Relaxed crystal structures

Mg3Cd2O4(OH)2 (P-3m1), relaxed in r2SCAN+rVV10:
{"group": "P-3m1", "cell": {"a": 3.126, "c": 15.316}, "sites": [["Mg", "1a", 0, 0, 0], ["Mg", "2d", "1/3", "2/3", 0.3421], ["Cd", "2d", "1/3", "2/3", 0.8293], ["O", "2c", 0, 0, 0.2669], ["O", "2d", "1/3", "2/3", 0.0746], ["O", "2d", "1/3", "2/3", 0.5906], ["H", "2d", "1/3", "2/3", 0.5279]]}

FeIn2O5H (P-3m1), relaxed in r2SCAN+rVV10:
{"group": "P-3m1", "cell": {"a": 3.315, "c": 21.237}, "sites": [["In", "1a", 0, 0, 0], ["In", "2c", 0, 0, 0.2873], ["In", "1b", 0, 0, 0.5], ["Fe", "2d", "1/3", "2/3", 0.1437], ["O", "2d", "1/3", "2/3", 0.0496], ["O", "2c", 0, 0, 0.1436], ["O", "2d", "1/3", "2/3", 0.2377], ["O", "2d", "1/3", "2/3", 0.6631], ["O", "2d", "1/3", "2/3", 0.5496], ["H", "2d", "1/3", "2/3", 0.6063]]}

FeSc2O5H (P-3m1), relaxed in r2SCAN+rVV10:
{"group": "P-3m1", "cell": {"a": 3.256, "c": 20.851}, "sites": [["Sc", "1a", 0, 0, 0], ["Sc", "2c", 0, 0, 0.2868], ["Sc", "1b", 0, 0, 0.5], ["Fe", "2d", "1/3", "2/3", 0.1435], ["O", "2d", "1/3", "2/3", 0.0479], ["O", "2c", 0, 0, 0.1435], ["O", "2d", "1/3", "2/3", 0.239], ["O", "2d", "1/3", "2/3", 0.6644], ["O", "2d", "1/3", "2/3", 0.5486], ["H", "2d", "1/3", "2/3", 0.6065]]}

MgFeO2(OH) (P-3m1), relaxed in r2SCAN+rVV10:
{"group": "P-3m1", "cell": {"a": 3.157, "c": 13.547}, "sites": [["Fe", "2d", "1/3", "2/3", 0.1186], ["Mg", "2c", 0, 0, 0.331], ["O", "2d", "1/3", "2/3", 0.9205], ["O", "2d", "1/3", "2/3", 0.2519], ["O", "2d", "1/3", "2/3", 0.5932], ["H", "2d", "1/3", "2/3", 0.5222]]}

Mg3FeO4(OH) (P-3m1), relaxed in r2SCAN+rVV10:
{"group": "P-3m1", "cell": {"a": 3.054, "c": 23.864}, "sites": [["Fe", "2d", "1/3", "2/3", 0.0755], ["Mg", "2c", 0, 0, 0.1965], ["Mg", "2d", "1/3", "2/3", 0.2973], ["Mg", "2d", "1/3", "2/3", 0.6018], ["O", "2d", "1/3", "2/3", 0.9508], ["O", "2d", "1/3", "2/3", 0.1511], ["O", "2d", "1/3", "2/3", 0.7529], ["O", "2c", 0, 0, 0.3476], ["O", "2d", "1/3", "2/3", 0.4421], ["H", "2d", "1/3", "2/3", 0.4823]]}

FeRh2O5H (P-3m1), relaxed in r2SCAN+rVV10:
{"group": "P-3m1", "cell": {"a": 3.168, "c": 20.608}, "sites": [["Rh", "1a", 0, 0, 0], ["Rh", "2c", 0, 0, 0.293], ["Rh", "1b", 0, 0, 0.5], ["Fe", "2d", "1/3", "2/3", 0.1465], ["O", "2d", "1/3", "2/3", 0.0469], ["O", "2c", 0, 0, 0.1466], ["O", "2d", "1/3", "2/3", 0.2461], ["O", "2d", "1/3", "2/3", 0.6615], ["O", "2d", "1/3", "2/3", 0.5455], ["H", "2d", "1/3", "2/3", 0.6035]]}

Mg3FeO4(OH) (P-3m1), relaxed in r2SCAN+rVV10:
{"group": "P-3m1", "cell": {"a": 3.058, "c": 23.622}, "sites": [["Fe", "2d", "1/3", "2/3", 0.924], ["Mg", "2d", "1/3", "2/3", 0.1982], ["Mg", "2d", "1/3", "2/3", 0.7001], ["Mg", "2c", 0, 0, 0.4018], ["O", "2d", "1/3", "2/3", 0.0497], ["O", "2d", "1/3", "2/3", 0.8476], ["O", "2c", 0, 0, 0.2492], ["O", "2d", "1/3", "2/3", 0.3507], ["O", "2d", "1/3", "2/3", 0.5538], ["H", "2d", "1/3", "2/3", 0.5132]]}
